Relaxed structures from a DFT study of an N vacancy near the interface of Si2N2O on Si(001)

They can include metastable forms and reference structures, such as a clean host or a free molecule. Learned potentials proposed many of the starting structures, and made any amorphous part.

A reaction's end (H10N49O25Si161, charge +1), relaxed in r2SCAN:
245
Lattice="11.5491 0 0 0 11.5491 0 -0.0578 0.2343 28.0609" pbc="T T T"
N 11.322 0.216 0.142
O 7.348 7.545 0.108
N 3.49 3.314 0.336
Si 9.509 3.892 0.748
Si 6.535 11.477 0.688
Si 1.369 0.318 0.889
Si 5.087 3.697 0.901
Si 5.878 7.666 0.877
Si 1.361 7.778 0.909
Si 9.703 0.081 0.977
Si 10.474 7.804 0.989
Si 2.073 4.013 1.135
Si 1.892 9.808 2.048
Si 5.818 1.819 2.097
Si 9.623 5.867 2.081
Si 5.957 9.657 2.127
Si 5.578 5.716 2.162
Si 9.536 2.041 2.257
Si 9.757 9.667 2.255
Si 1.667 2.077 2.404
Si 1.922 5.979 2.352
Si 7.637 5.818 3.435
Si 3.889 9.765 3.389
Si 3.806 1.921 3.476
Si 7.626 1.993 3.587
Si 11.476 5.778 3.595
Si 7.79 9.622 3.58
Si 0.089 9.747 3.623
Si 11.365 2.037 3.747
Si 3.825 5.933 3.679
Si 3.826 0.056 4.886
Si 3.83 3.887 4.861
Si 7.668 3.944 4.889
Si 7.68 7.703 4.911
Si 11.534 7.765 4.919
Si 3.863 7.896 4.913
Si 7.697 11.588 4.912
Si 11.512 0.075 5.017
Si 11.476 3.95 5.044
Si 5.74 3.943 6.243
Si 1.926 0.079 6.298
Si 5.755 0.068 6.254
Si 9.576 0.054 6.334
Si 1.926 3.902 6.268
Si 9.539 3.943 6.33
Si 1.923 7.788 6.274
Si 5.766 7.806 6.297
Si 9.602 7.75 6.295
Si 5.76 2.017 7.605
Si 1.934 5.832 7.615
Si 5.732 5.846 7.634
Si 1.92 2.005 7.651
Si 9.579 2.004 7.662
Si 9.585 5.844 7.688
Si 1.899 9.705 7.654
Si 5.76 9.73 7.659
Si 9.573 9.681 7.678
Si 3.847 2.031 8.99
Si 7.656 2.015 9.009
Si 11.527 2.01 8.994
Si 0.004 5.809 8.986
Si 3.821 5.824 9.012
Si 7.648 5.84 9.024
Si 3.83 9.723 9.017
Si 7.656 9.729 9.048
Si 11.526 9.701 9.013
Si -0.005 7.738 10.319
Si 3.822 7.763 10.328
Si -0.021 0.102 10.36
Si 3.838 0.135 10.362
Si 7.661 0.127 10.402
Si -0.009 3.905 10.399
Si 3.818 3.911 10.415
Si 7.662 3.909 10.409
Si 7.643 7.773 10.352
Si 9.606 7.753 11.64
Si 9.611 0.119 11.727
Si 1.913 0.172 11.716
Si 5.72 7.732 11.7
Si 1.91 7.772 11.685
Si 5.731 0.138 11.768
Si 1.893 3.906 11.81
Si 5.737 3.889 11.788
Si 9.608 3.9 11.766
Si 1.899 9.752 12.95
Si 9.581 5.876 13.047
Si 5.695 9.683 12.975
Si 9.61 9.679 12.963
Si 5.752 5.824 13.107
Si 1.919 5.885 13.101
Si 9.649 1.987 13.186
Si 1.888 2.003 13.254
Si 5.727 2.02 13.253
Si 7.646 9.572 14.226
Si 3.777 9.694 14.323
Si -0.004 9.847 14.281
Si 11.496 6.003 14.381
Si 7.729 1.949 14.548
Si 3.849 5.811 14.487
Si 7.688 5.793 14.454
Si 3.792 1.992 14.692
Si 11.517 2.051 14.688
Si 7.609 11.384 15.644
Si 3.799 7.805 15.711
Si 7.617 7.758 15.729
Si -0.004 8.01 15.656
Si 0.012 4.202 15.841
Si 7.84 3.922 15.897
Si 3.781 11.442 15.883
Si 11.427 11.514 15.95
Si 3.801 4.015 16.052
Si 9.577 8.225 16.899
Si 5.79 10.679 16.952
Si 1.878 7.885 17.061
Si 5.677 8.163 17.057
Si 5.888 3.724 17.169
Si 1.832 11.128 17.239
Si 9.349 11.131 17.165
Si 9.765 4.429 17.331
Si 1.814 4.65 17.31
O 9.216 1.009 18.005
N 1.745 6.315 18.01
N 1.938 9.463 17.964
N 9.133 9.597 18.064
N 6.062 2.258 18.191
H 10.083 3.352 18.292
O 1.488 3.539 18.495
Si 9.84 6.604 18.463
O 5.385 7.278 18.463
N 2.01 0.718 18.553
N 6.284 4.72 18.59
Si 5.904 0.6 18.734
H 4.549 9.687 18.975
N 8.345 7.156 19.148
H 4.431 9.023 19.283
Si 1.724 2.226 19.412
Si 5.511 5.969 19.421
Si 3.531 0.494 19.538
Si 8.738 1.473 19.463
Si 6.605 3.292 19.465
Si 8.401 8.847 19.49
N 11.127 7.154 19.588
Si 1.192 6.585 19.652
Si 1.858 9.503 19.677
N 7.318 0.548 19.862
N 3.354 2.146 19.98
N 8.198 3.049 19.952
H 7.998 6.657 19.96
N 4.106 5.199 20.061
O 6.926 9.365 20.066
O 0.306 9.743 20.147
N 2.241 7.919 20.336
O 10.013 1.16 20.431
N 2.833 10.703 20.514
Si 4.105 3.474 20.685
Si 11.004 8.466 20.706
O 5.696 3.15 20.825
N 1.322 5.352 20.791
N 0.757 2.505 20.905
O 6.363 6.325 20.851
N 9.381 8.86 20.925
Si 2.965 5.491 21.292
Si 6.035 9.518 21.429
Si 10.795 2.055 21.545
Si 7.4 0.389 21.558
N 4.812 8.357 21.641
Si 8.387 3.281 21.67
O 10 3.482 21.782
Si 1.298 3.911 21.773
N 3.019 3.893 21.895
Si 3.099 8.083 21.869
N 5.921 11.13 21.95
H 7.675 4.455 22.151
Si 5.906 7.128 22.182
O 0.052 8.156 22.188
Si 2.495 10.832 22.179
N 8.606 10.998 22.309
Si 8.825 9.35 22.436
N 7.969 1.786 22.48
N 3.021 6.556 22.609
N 7.119 8.567 22.587
O 1.096 11.454 22.677
O 3.581 0.197 22.881
N 2.606 9.305 22.916
N 10.713 1.375 23.155
Si 5.116 0.327 23.272
Si 9.086 0.731 23.387
N 5.158 2.035 23.381
N 0.765 4.253 23.435
H 6.029 2.538 23.494
N 5.388 6.191 23.527
H 6.826 8.811 23.541
Si 11.144 8.064 23.736
Si 0.784 1.037 23.813
N 2.151 2.101 23.938
O 7.922 6.179 23.893
N 9.776 9.151 23.875
N 10.523 6.517 23.958
Si 3.74 5.901 24.061
Si 3.827 2.556 24.3
Si 11.302 5.107 24.439
N 3.453 4.259 24.476
Si 2.217 9.382 24.583
Si 1.837 3.632 24.666
Si 6.544 5.896 24.696
Si 9.201 5.966 24.843
N 0.928 8.214 24.815
N 5.463 11.322 24.835
H 1.795 10.717 24.882
N 8.51 11.564 24.883
N 9.844 4.372 25.029
H 5.179 10.396 25.136
O 6.674 4.396 25.237
Si 9.192 10.036 25.259
O 0.513 0.649 25.371
N 3.233 6.754 25.46
O 3.482 9.284 25.664
O 6.393 7.053 25.83
N 0.669 5.541 25.88
Si 1.527 6.987 25.887
N 4.093 2.014 25.957
O 8.039 9.148 26.001
Si 5.404 0.939 26.099
N 6.845 1.917 26.165
N 9.783 1.733 26.302
N 1.587 3.204 26.332
O 8.889 6.671 26.273
O 10.376 10.471 26.284
Si 8.252 0.96 26.372
Si 10.967 0.464 26.519
Si 9.748 3.429 26.458
Si 6.889 3.57 26.644
Si 7.673 7.7 26.616
Si 3.555 7.972 26.651
Si 2.915 2.407 27.139
Si 0.791 4.412 27.26
N 8.367 3.843 27.41
N 1.988 7.722 27.382
O 5.751 4.223 27.539
O 5.424 11.624 27.483
H 10.009 8.195 27.638
N 10.78 3.985 27.695
O 4.716 8.098 27.729
O 2.389 0.984 27.775
N 8.139 0.261 27.998

A reaction's end (H10N49O25Si161, charge +1), relaxed in r2SCAN:
245
Lattice="11.5491 0 0 0 11.5491 0 -0.0578 0.2343 28.0609" pbc="T T T"
O 7.363 7.508 0.114
N 11.328 0.205 0.161
N 3.503 3.297 0.333
Si 6.53 11.448 0.642
Si 9.499 3.887 0.732
Si 1.379 0.312 0.892
Si 5.095 3.674 0.915
Si 5.894 7.641 0.875
Si 1.373 7.77 0.912
Si 9.7 0.076 0.98
Si 10.483 7.801 0.99
Si 2.089 4 1.133
Si 5.808 1.785 2.087
Si 9.623 5.863 2.073
Si 5.958 9.645 2.111
Si 1.896 9.803 2.052
Si 5.578 5.702 2.169
Si 9.526 2.042 2.251
Si 9.759 9.664 2.256
Si 1.67 2.073 2.406
Si 1.927 5.968 2.352
Si 7.64 5.815 3.434
Si 3.894 9.761 3.385
Si 3.805 1.914 3.478
Si 7.617 1.982 3.578
Si 11.476 5.775 3.59
Si 7.787 9.622 3.572
Si 0.09 9.749 3.624
Si 11.36 2.041 3.74
Si 3.826 5.93 3.682
Si 3.825 0.052 4.886
Si 3.828 3.884 4.862
Si 7.664 3.938 4.882
Si 7.677 7.704 4.906
Si 11.532 7.764 4.916
Si 3.862 7.897 4.912
Si 7.696 11.587 4.909
Si 11.509 0.08 5.014
Si 11.472 3.951 5.045
Si 5.739 3.947 6.24
Si 1.923 0.086 6.295
Si 5.754 0.074 6.251
Si 9.574 0.061 6.333
Si 1.923 3.907 6.27
Si 9.534 3.946 6.329
Si 1.921 7.794 6.273
Si 5.765 7.811 6.294
Si 9.599 7.757 6.292
Si 5.758 2.024 7.602
Si 1.931 5.841 7.617
Si 5.729 5.852 7.63
Si 1.918 2.012 7.652
Si 9.575 2.011 7.664
Si 9.577 5.852 7.687
Si 1.896 9.714 7.652
Si 5.757 9.738 7.654
Si 9.57 9.689 7.678
Si 3.847 2.043 8.989
Si 7.65 2.029 9.01
Si 11.523 2.022 8.997
Si -0.003 5.824 8.987
Si 3.821 5.837 9.013
Si 7.639 5.855 9.024
Si 3.828 9.736 9.012
Si 7.65 9.743 9.045
Si 11.524 9.717 9.012
Si -0.008 7.759 10.32
Si 3.824 7.781 10.326
Si 3.839 0.148 10.36
Si 7.653 0.141 10.401
Si 11.525 0.115 10.365
Si -0.015 3.921 10.401
Si 3.817 3.925 10.414
Si 7.653 3.925 10.409
Si 7.627 7.792 10.351
Si 9.592 7.779 11.627
Si 9.601 0.137 11.726
Si 1.916 0.19 11.714
Si 1.913 7.791 11.68
Si 5.712 7.765 11.715
Si 5.726 0.158 11.775
Si 1.892 3.927 11.808
Si 5.732 3.912 11.794
Si 9.597 3.923 11.764
Si 1.904 9.771 12.947
Si 9.574 5.91 13.033
Si 5.686 9.717 13.005
Si 9.588 9.698 12.961
Si 1.92 5.908 13.097
Si 5.742 5.852 13.112
Si 1.888 2.024 13.25
Si 9.637 2.008 13.183
Si 5.721 2.041 13.26
Si 7.638 9.593 14.26
Si -0.013 9.847 14.251
Si 7.687 5.845 14.443
Si 11.49 6.032 14.361
Si 3.76 9.736 14.357
Si 3.841 5.844 14.499
Si 7.721 1.976 14.557
Si 3.786 2.033 14.702
Si 11.513 2.073 14.669
Si -0.003 8.029 15.646
Si 3.792 7.836 15.733
Si 7.608 11.415 15.687
Si 0.015 4.227 15.807
Si 7.618 7.782 15.767
Si 7.867 3.976 15.868
Si 3.719 11.503 15.923
Si 11.392 11.518 15.892
Si 3.802 4.05 16.074
Si 9.6 8.233 16.913
Si 5.72 10.656 16.913
Si 5.931 3.825 17.146
Si 1.867 7.92 17.071
Si 5.661 8.16 17.106
Si 9.381 11.129 17.195
Si 9.782 4.449 17.306
Si 1.792 4.708 17.294
Si 1.724 11.161 17.26
O 9.35 1.034 18.017
N 1.735 6.353 18.009
N 1.901 9.501 17.982
N 6.195 2.3 18.106
N 9.171 9.593 18.08
H 10.077 3.35 18.25
Si 6.316 0.655 18.483
O 1.376 3.62 18.471
Si 9.863 6.591 18.462
O 5.351 7.329 18.519
N 1.726 0.765 18.59
N 6.291 4.759 18.609
H 4.518 0.225 18.985
N 8.353 7.127 19.11
Si 1.576 2.327 19.404
Si 6.646 3.32 19.446
Si 8.857 1.512 19.476
Si 5.528 6.014 19.483
Si 8.423 8.81 19.512
Si 3.166 0.521 19.57
N 11.119 7.106 19.615
H 4.763 9.986 19.602
Si 1.2 6.589 19.673
Si 1.767 9.479 19.698
N 7.46 0.516 19.775
N 3.249 2.186 19.885
H 8.007 6.636 19.93
N 8.223 3.054 19.961
O 6.973 9.323 20.031
N 4.126 5.196 20.062
O 0.215 9.694 20.143
N 2.22 7.929 20.343
O 10.081 1.187 20.471
N 2.668 10.723 20.536
Si 4.082 3.462 20.637
O 5.659 3.06 20.724
N 1.362 5.354 20.795
Si 10.962 8.408 20.757
Si 5.562 9.709 20.784
N 0.715 2.573 20.938
O 6.38 6.396 20.872
N 9.346 8.774 20.968
Si 3.004 5.489 21.311
Si 7.406 0.291 21.5
Si 10.779 2.102 21.626
N 4.802 8.392 21.594
Si 8.34 3.245 21.701
Si 1.32 3.941 21.805
N 5.863 11.145 21.769
O 9.94 3.501 21.858
N 3.043 3.876 21.888
Si 3.118 8.079 21.874
H 7.55 4.38 22.154
Si 5.988 7.295 22.206
O 0.064 8.116 22.212
Si 2.434 10.819 22.226
N 8.584 10.929 22.304
N 7.952 1.711 22.428
Si 8.715 9.251 22.477
N 3.018 6.556 22.617
O 1.048 11.435 22.739
O 3.554 0.228 22.794
N 7.225 8.395 22.774
N 2.602 9.296 22.93
Si 5.111 0.322 23.144
N 10.687 1.378 23.201
N 5.142 2.034 23.325
Si 9.06 0.667 23.368
N 0.789 4.274 23.447
H 6.015 2.527 23.458
N 5.399 6.251 23.508
H 6.879 8.715 23.681
Si 11.138 8.063 23.762
Si 0.766 1.044 23.855
N 2.139 2.105 23.936
O 7.949 6.009 23.91
N 9.791 9.154 23.886
N 10.528 6.51 23.99
Si 3.777 5.914 24.055
Si 3.832 2.55 24.273
N 3.471 4.259 24.465
Si 11.324 5.112 24.46
Si 2.228 9.372 24.605
Si 1.859 3.642 24.677
Si 6.537 5.87 24.67
N 5.475 11.331 24.718
N 0.935 8.211 24.837
Si 9.216 5.921 24.868
H 1.824 10.715 24.893
N 8.513 11.535 24.887
N 9.892 4.34 25.045
H 5.348 10.367 24.997
O 6.57 4.365 25.234
Si 9.207 10.01 25.266
O 0.534 0.644 25.411
N 3.247 6.745 25.466
O 3.497 9.278 25.678
O 6.428 7.022 25.823
N 4.101 1.987 25.93
N 0.69 5.534 25.9
Si 1.544 6.982 25.898
Si 5.419 0.908 26.026
O 8.06 9.132 26.034
N 6.854 1.898 26.142
N 9.791 1.707 26.317
N 1.605 3.197 26.338
O 8.914 6.649 26.288
O 10.384 10.457 26.302
Si 8.258 0.942 26.361
Si 10.97 0.443 26.538
Si 9.768 3.399 26.461
Si 6.881 3.553 26.624
Si 7.693 7.673 26.618
Si 3.575 7.962 26.652
Si 2.935 2.388 27.128
Si 0.798 4.396 27.269
N 8.372 3.831 27.382
N 2.01 7.712 27.395
O 5.459 11.572 27.405
O 5.782 4.199 27.574
H 10.02 8.195 27.641
N 10.79 3.958 27.709
O 4.739 8.079 27.729
O 2.404 0.973 27.782
N 8.141 0.249 27.994

A reaction's end (H10N49O25Si161, charge +1), relaxed in HSE06:
245
Lattice="11.5491 0 0 0 11.5491 0 -0.0578 0.2343 28.0609" pbc="T T T"
N 11.324 0.214 0.139
O 7.335 7.554 0.1
N 3.496 3.309 0.348
Si 6.544 11.492 0.693
Si 9.523 3.891 0.759
Si 1.368 0.317 0.889
Si 5.088 3.692 0.922
Si 5.869 7.67 0.872
Si 1.358 7.772 0.911
Si 9.708 0.085 0.974
Si 10.472 7.802 1.01
Si 2.08 4.008 1.139
Si 5.823 1.819 2.119
Si 9.626 5.864 2.097
Si 5.956 9.663 2.124
Si 1.886 9.806 2.051
Si 5.577 5.721 2.171
Si 9.543 2.04 2.264
Si 9.758 9.675 2.261
Si 1.67 2.074 2.407
Si 1.922 5.977 2.356
Si 7.636 5.819 3.443
Si 3.888 9.768 3.389
Si 3.807 1.919 3.484
Si 7.634 1.996 3.598
Si 11.48 5.778 3.603
Si 7.788 9.624 3.581
Si 0.089 9.749 3.628
Si 3.824 5.936 3.685
Si 11.37 2.038 3.754
Si 3.824 0.055 4.892
Si 3.831 3.888 4.864
Si 7.671 3.947 4.898
Si 7.68 7.706 4.915
Si 11.533 7.766 4.922
Si 3.861 7.902 4.916
Si 7.698 11.589 4.917
Si 11.514 0.076 5.023
Si 11.479 3.95 5.052
Si 5.74 3.944 6.247
Si 1.926 0.08 6.304
Si 5.755 0.069 6.258
Si 9.577 0.055 6.338
Si 1.929 3.903 6.273
Si 9.541 3.945 6.337
Si 1.922 7.791 6.277
Si 5.765 7.808 6.299
Si 9.602 7.752 6.298
Si 5.759 2.018 7.609
Si 1.934 5.834 7.617
Si 5.731 5.848 7.636
Si 1.92 2.007 7.656
Si 9.579 2.005 7.666
Si 9.584 5.847 7.692
Si 1.898 9.707 7.659
Si 5.759 9.732 7.662
Si 9.573 9.682 7.682
Si 3.846 2.033 8.994
Si 7.655 2.017 9.012
Si 11.526 2.012 8.997
Si 0.003 5.811 8.988
Si 3.82 5.826 9.015
Si 7.647 5.842 9.027
Si 3.829 9.725 9.019
Si 11.525 9.703 9.017
Si 7.656 9.731 9.051
Si -0.006 7.74 10.321
Si 3.82 7.766 10.329
Si 3.836 0.137 10.364
Si 7.659 0.129 10.404
Si 11.526 0.103 10.363
Si -0.012 3.907 10.402
Si 3.815 3.914 10.417
Si 7.66 3.912 10.412
Si 7.641 7.776 10.354
Si 9.604 7.755 11.64
Si 9.609 0.12 11.729
Si 1.91 0.174 11.717
Si 5.717 7.737 11.7
Si 1.908 7.774 11.686
Si 5.728 0.141 11.769
Si 1.89 3.908 11.812
Si 5.734 3.892 11.789
Si 9.606 3.902 11.768
Si 1.898 9.754 12.95
Si 9.577 5.879 13.048
Si 5.691 9.687 12.977
Si 9.608 9.68 12.964
Si 5.747 5.831 13.104
Si 1.916 5.888 13.101
Si 9.646 1.989 13.187
Si 1.883 2.003 13.255
Si 5.723 2.022 13.253
Si 7.643 9.577 14.225
Si 3.773 9.696 14.325
Si -0.006 9.848 14.281
Si 11.493 6.007 14.382
Si 7.724 1.955 14.547
Si 3.846 5.816 14.485
Si 7.681 5.802 14.451
Si 3.787 1.992 14.691
Si 11.514 2.051 14.689
Si 7.606 11.387 15.643
Si 3.791 7.808 15.713
Si 7.61 7.766 15.727
Si -0.01 8.014 15.659
Si 0.006 4.203 15.84
Si 7.829 3.931 15.89
Si 3.775 11.442 15.885
Si 3.796 4.017 16.046
Si 11.425 11.511 15.951
Si 9.567 8.234 16.9
Si 5.786 10.679 16.949
Si 1.871 7.884 17.066
Si 5.67 8.166 17.056
Si 5.881 3.722 17.171
Si 1.831 11.124 17.247
Si 9.345 11.131 17.164
Si 9.752 4.442 17.317
Si 1.809 4.65 17.308
O 9.211 1 18.014
N 1.741 6.314 18.009
N 1.937 9.461 17.97
N 9.13 9.6 18.06
N 6.054 2.256 18.19
H 10.049 3.365 18.283
O 1.49 3.53 18.484
Si 9.838 6.612 18.458
O 5.386 7.271 18.456
N 2.011 0.713 18.562
N 6.276 4.713 18.59
Si 5.896 0.601 18.735
H 4.559 9.697 18.963
N 8.347 7.163 19.145
H 4.441 9.035 19.28
Si 1.725 2.227 19.413
Si 5.507 5.966 19.418
Si 3.525 0.491 19.54
Si 8.728 1.469 19.466
Si 6.598 3.285 19.464
Si 8.405 8.852 19.489
N 11.127 7.15 19.584
Si 1.192 6.583 19.651
Si 1.861 9.499 19.683
N 7.303 0.554 19.866
N 8.193 3.045 19.948
N 3.35 2.143 19.982
H 7.988 6.664 19.95
N 4.105 5.194 20.058
O 6.934 9.375 20.071
O 0.313 9.733 20.157
N 2.243 7.912 20.336
O 10.003 1.163 20.433
N 2.838 10.699 20.52
Si 4.102 3.475 20.68
Si 11.005 8.458 20.706
O 5.69 3.147 20.822
N 1.325 5.351 20.79
O 6.354 6.329 20.847
N 0.752 2.509 20.901
N 9.385 8.864 20.92
Si 2.966 5.492 21.288
Si 6.044 9.52 21.434
Si 10.791 2.056 21.542
Si 7.397 0.389 21.56
N 4.816 8.365 21.644
Si 8.384 3.273 21.663
O 9.994 3.478 21.778
Si 1.299 3.91 21.775
N 3.02 3.894 21.893
Si 3.103 8.084 21.864
N 5.923 11.129 21.962
H 7.671 4.446 22.144
Si 5.902 7.13 22.179
O 0.038 8.138 22.189
Si 2.498 10.828 22.187
N 8.603 10.997 22.31
Si 8.826 9.349 22.431
N 7.971 1.781 22.478
N 3.038 6.556 22.601
N 7.122 8.562 22.582
O 1.107 11.466 22.676
N 2.594 9.297 22.913
O 3.584 11.724 22.911
N 10.715 1.373 23.148
Si 5.119 0.323 23.287
Si 9.09 0.73 23.381
N 5.154 2.03 23.388
N 0.763 4.254 23.435
H 6.023 2.535 23.487
N 5.393 6.196 23.531
H 6.831 8.805 23.535
Si 11.137 8.057 23.736
Si 0.787 1.044 23.809
N 2.15 2.111 23.939
O 7.926 6.168 23.897
N 9.774 9.152 23.871
N 10.519 6.514 23.976
Si 3.744 5.903 24.057
Si 3.823 2.557 24.303
Si 11.301 5.104 24.444
N 3.453 4.263 24.472
Si 2.204 9.371 24.581
Si 1.839 3.644 24.67
Si 6.547 5.909 24.703
N 0.921 8.202 24.812
Si 9.198 5.96 24.856
H 1.761 10.701 24.874
N 5.473 11.328 24.851
N 8.52 11.574 24.882
N 9.849 4.373 25.043
H 5.16 10.415 25.159
O 6.676 4.421 25.27
Si 9.198 10.044 25.254
O 0.512 0.651 25.365
N 3.23 6.761 25.452
O 3.464 9.286 25.667
O 6.396 7.083 25.815
N 0.688 5.523 25.873
Si 1.527 6.98 25.882
N 4.096 2.022 25.959
O 8.055 9.156 26.003
Si 5.414 0.957 26.102
N 6.856 1.929 26.167
N 9.79 1.737 26.306
N 1.597 3.203 26.335
O 8.877 6.672 26.278
O 10.38 10.477 26.278
Si 8.26 0.968 26.375
Si 10.969 0.466 26.515
Si 9.757 3.43 26.47
Si 7.673 7.713 26.613
Si 3.544 7.974 26.65
Si 6.902 3.577 26.661
Si 2.92 2.408 27.145
Si 0.801 4.406 27.261
N 8.381 3.841 27.425
N 1.979 7.712 27.381
O 5.433 11.655 27.493
O 5.77 4.21 27.573
N 10.791 3.986 27.702
O 4.701 8.089 27.731
H 10.001 8.183 27.661
O 2.389 0.989 27.782
N 8.144 0.273 28

A reaction's end (H10N49O25Si161, charge +1), relaxed in HSE06:
245
Lattice="11.5491 0 0 0 11.5491 0 -0.0578 0.2343 28.0609" pbc="T T T"
O 7.345 7.515 0.108
N 11.324 0.202 0.159
N 3.504 3.291 0.346
Si 6.534 11.463 0.65
Si 9.508 3.885 0.743
Si 1.373 0.31 0.893
Si 5.09 3.669 0.936
Si 5.88 7.644 0.871
Si 1.365 7.763 0.913
Si 9.7 0.079 0.976
Si 10.476 7.798 1.01
Si 2.091 3.994 1.138
Si 5.808 1.786 2.11
Si 9.621 5.858 2.089
Si 5.953 9.65 2.109
Si 1.885 9.799 2.054
Si 5.572 5.706 2.178
Si 9.529 2.039 2.258
Si 9.755 9.669 2.262
Si 1.668 2.069 2.409
Si 1.922 5.965 2.357
Si 7.633 5.815 3.441
Si 3.888 9.764 3.385
Si 3.8 1.911 3.485
Si 7.62 1.985 3.59
Si 11.474 5.774 3.598
Si 7.78 9.624 3.575
Si 0.085 9.749 3.629
Si 11.36 2.041 3.748
Si 3.82 5.932 3.689
Si 3.818 0.05 4.892
Si 3.823 3.884 4.865
Si 7.661 3.94 4.891
Si 7.672 7.706 4.91
Si 11.527 7.765 4.919
Si 3.855 7.901 4.915
Si 7.692 11.586 4.915
Si 11.506 0.08 5.02
Si 11.47 3.951 5.052
Si 5.733 3.947 6.244
Si 1.918 0.086 6.302
Si 5.749 0.074 6.255
Si 9.57 0.06 6.338
Si 1.921 3.908 6.275
Si 9.53 3.948 6.335
Si 1.915 7.797 6.276
Si 5.759 7.813 6.296
Si 9.593 7.758 6.295
Si 5.751 2.024 7.606
Si 1.926 5.843 7.62
Si 5.722 5.854 7.631
Si 1.912 2.013 7.657
Si 9.569 2.011 7.668
Si 9.571 5.855 7.691
Si 1.889 9.715 7.656
Si 5.751 9.739 7.657
Si 9.565 9.689 7.681
Si 3.84 2.045 8.993
Si 7.643 2.029 9.012
Si 11.517 2.023 9
Si -0.008 5.826 8.989
Si 3.815 5.839 9.016
Si 7.631 5.856 9.026
Si 3.821 9.738 9.015
Si 7.644 9.745 9.047
Si 11.518 9.717 9.015
Si -0.015 7.759 10.321
Si 3.816 7.784 10.327
Si 3.831 0.149 10.363
Si 7.645 0.142 10.403
Si 11.517 0.116 10.367
Si 3.808 3.927 10.417
Si 7.645 3.927 10.411
Si 11.526 3.922 10.403
Si 7.619 7.793 10.352
Si 9.585 7.779 11.627
Si 9.593 0.137 11.727
Si 1.908 0.191 11.716
Si 1.906 7.791 11.682
Si 5.703 7.769 11.715
Si 5.718 0.16 11.776
Si 1.883 3.927 11.809
Si 5.723 3.914 11.796
Si 9.589 3.924 11.766
Si 1.896 9.771 12.946
Si 9.566 5.911 13.033
Si 5.676 9.721 13.008
Si 9.58 9.697 12.961
Si 1.911 5.908 13.098
Si 5.731 5.857 13.109
Si 1.878 2.023 13.25
Si 9.629 2.009 13.182
Si 5.711 2.042 13.26
Si -0.021 9.846 14.249
Si 7.63 9.596 14.259
Si 7.675 5.852 14.437
Si 11.482 6.033 14.362
Si 3.749 9.737 14.359
Si 3.833 5.845 14.499
Si 7.711 1.98 14.555
Si 3.775 2.031 14.701
Si 11.502 2.071 14.669
Si -0.014 8.031 15.648
Si 3.777 7.838 15.735
Si 7.597 11.417 15.685
Si 0.006 4.226 15.806
Si 7.609 7.788 15.764
Si 7.856 3.983 15.859
Si 3.702 11.501 15.925
Si 11.38 11.515 15.89
Si 3.794 4.048 16.069
Si 9.587 8.239 16.915
Si 5.704 10.65 16.908
Si 5.926 3.815 17.145
Si 1.853 7.918 17.077
Si 5.652 8.153 17.101
Si 9.369 11.127 17.194
Si 9.766 4.459 17.293
Si 1.783 4.705 17.294
Si 1.706 11.157 17.269
O 9.337 1.026 18.025
N 1.724 6.35 18.008
N 1.889 9.499 17.988
N 6.199 2.289 18.1
N 9.163 9.595 18.077
H 10.037 3.358 18.24
Si 6.343 0.649 18.467
O 1.374 3.609 18.465
Si 9.855 6.597 18.459
O 5.351 7.311 18.506
N 1.698 0.759 18.598
N 6.281 4.742 18.608
H 4.433 0.178 18.895
N 8.348 7.131 19.107
Si 1.568 2.323 19.407
Si 6.638 3.305 19.446
Si 8.851 1.508 19.483
Si 5.52 6.002 19.477
Si 8.42 8.812 19.51
Si 3.144 0.505 19.557
N 11.112 7.096 19.614
H 4.779 10.025 19.62
Si 1.194 6.583 19.673
Si 1.759 9.472 19.705
N 7.453 0.514 19.781
N 3.237 2.169 19.886
H 7.992 6.642 19.921
N 8.216 3.047 19.962
O 6.975 9.33 20.033
N 4.12 5.181 20.055
O 0.211 9.68 20.152
N 2.214 7.92 20.342
O 10.076 1.189 20.473
N 2.663 10.714 20.542
Si 4.071 3.45 20.628
O 5.646 3.047 20.716
N 1.363 5.347 20.794
Si 10.956 8.394 20.757
Si 5.571 9.716 20.799
N 0.707 2.575 20.937
O 6.364 6.392 20.866
N 9.343 8.772 20.964
Si 3.002 5.483 21.304
Si 7.408 0.287 21.507
Si 10.774 2.102 21.628
N 4.799 8.395 21.592
Si 8.335 3.235 21.698
Si 1.318 3.936 21.808
N 5.87 11.144 21.791
O 9.932 3.495 21.857
N 3.041 3.871 21.885
Si 3.115 8.076 21.867
H 7.541 4.366 22.153
Si 5.98 7.292 22.2
O 0.045 8.095 22.214
Si 2.433 10.812 22.232
N 8.587 10.925 22.306
N 7.956 1.703 22.428
Si 8.712 9.246 22.473
N 3.03 6.552 22.606
O 1.056 11.445 22.741
O 3.559 0.203 22.82
N 7.218 8.393 22.762
N 2.587 9.284 22.928
Si 5.113 0.318 23.163
N 10.688 1.375 23.198
N 5.136 2.029 23.336
Si 9.065 0.663 23.366
N 0.783 4.271 23.448
H 6.006 2.526 23.456
N 5.398 6.254 23.51
H 6.863 8.725 23.658
Si 11.126 8.053 23.763
Si 0.767 1.049 23.855
N 2.135 2.114 23.939
O 7.947 6.002 23.915
N 9.783 9.148 23.884
Si 3.776 5.915 24.05
N 10.519 6.504 24.007
Si 3.823 2.55 24.278
N 3.466 4.262 24.461
Si 11.318 5.105 24.464
Si 2.21 9.356 24.602
Si 1.857 3.653 24.684
Si 6.535 5.885 24.676
N 5.48 11.337 24.738
N 0.923 8.194 24.834
Si 9.207 5.915 24.88
H 1.783 10.694 24.887
N 8.519 11.542 24.888
H 5.318 10.383 25.028
N 9.89 4.34 25.059
O 6.568 4.392 25.268
Si 9.208 10.015 25.263
O 0.531 0.646 25.408
N 3.239 6.751 25.457
O 3.473 9.278 25.681
O 6.426 7.052 25.809
N 4.1 1.996 25.934
N 0.705 5.512 25.892
Si 1.54 6.971 25.892
Si 5.424 0.927 26.032
O 8.071 9.138 26.039
N 6.861 1.911 26.144
N 9.793 1.708 26.321
N 1.611 3.193 26.342
O 8.898 6.647 26.294
O 10.384 10.46 26.295
Si 8.261 0.947 26.365
Si 10.968 0.443 26.536
Si 9.771 3.399 26.473
Si 6.889 3.56 26.641
Si 7.688 7.684 26.616
Si 3.558 7.961 26.651
Si 2.936 2.387 27.135
Si 0.804 4.388 27.27
N 8.381 3.829 27.397
N 1.996 7.699 27.393
O 5.461 11.604 27.418
O 5.796 4.184 27.608
N 10.796 3.958 27.716
O 4.717 8.069 27.732
H 10.007 8.181 27.663
O 2.4 0.976 27.79
N 8.141 0.259 27.998
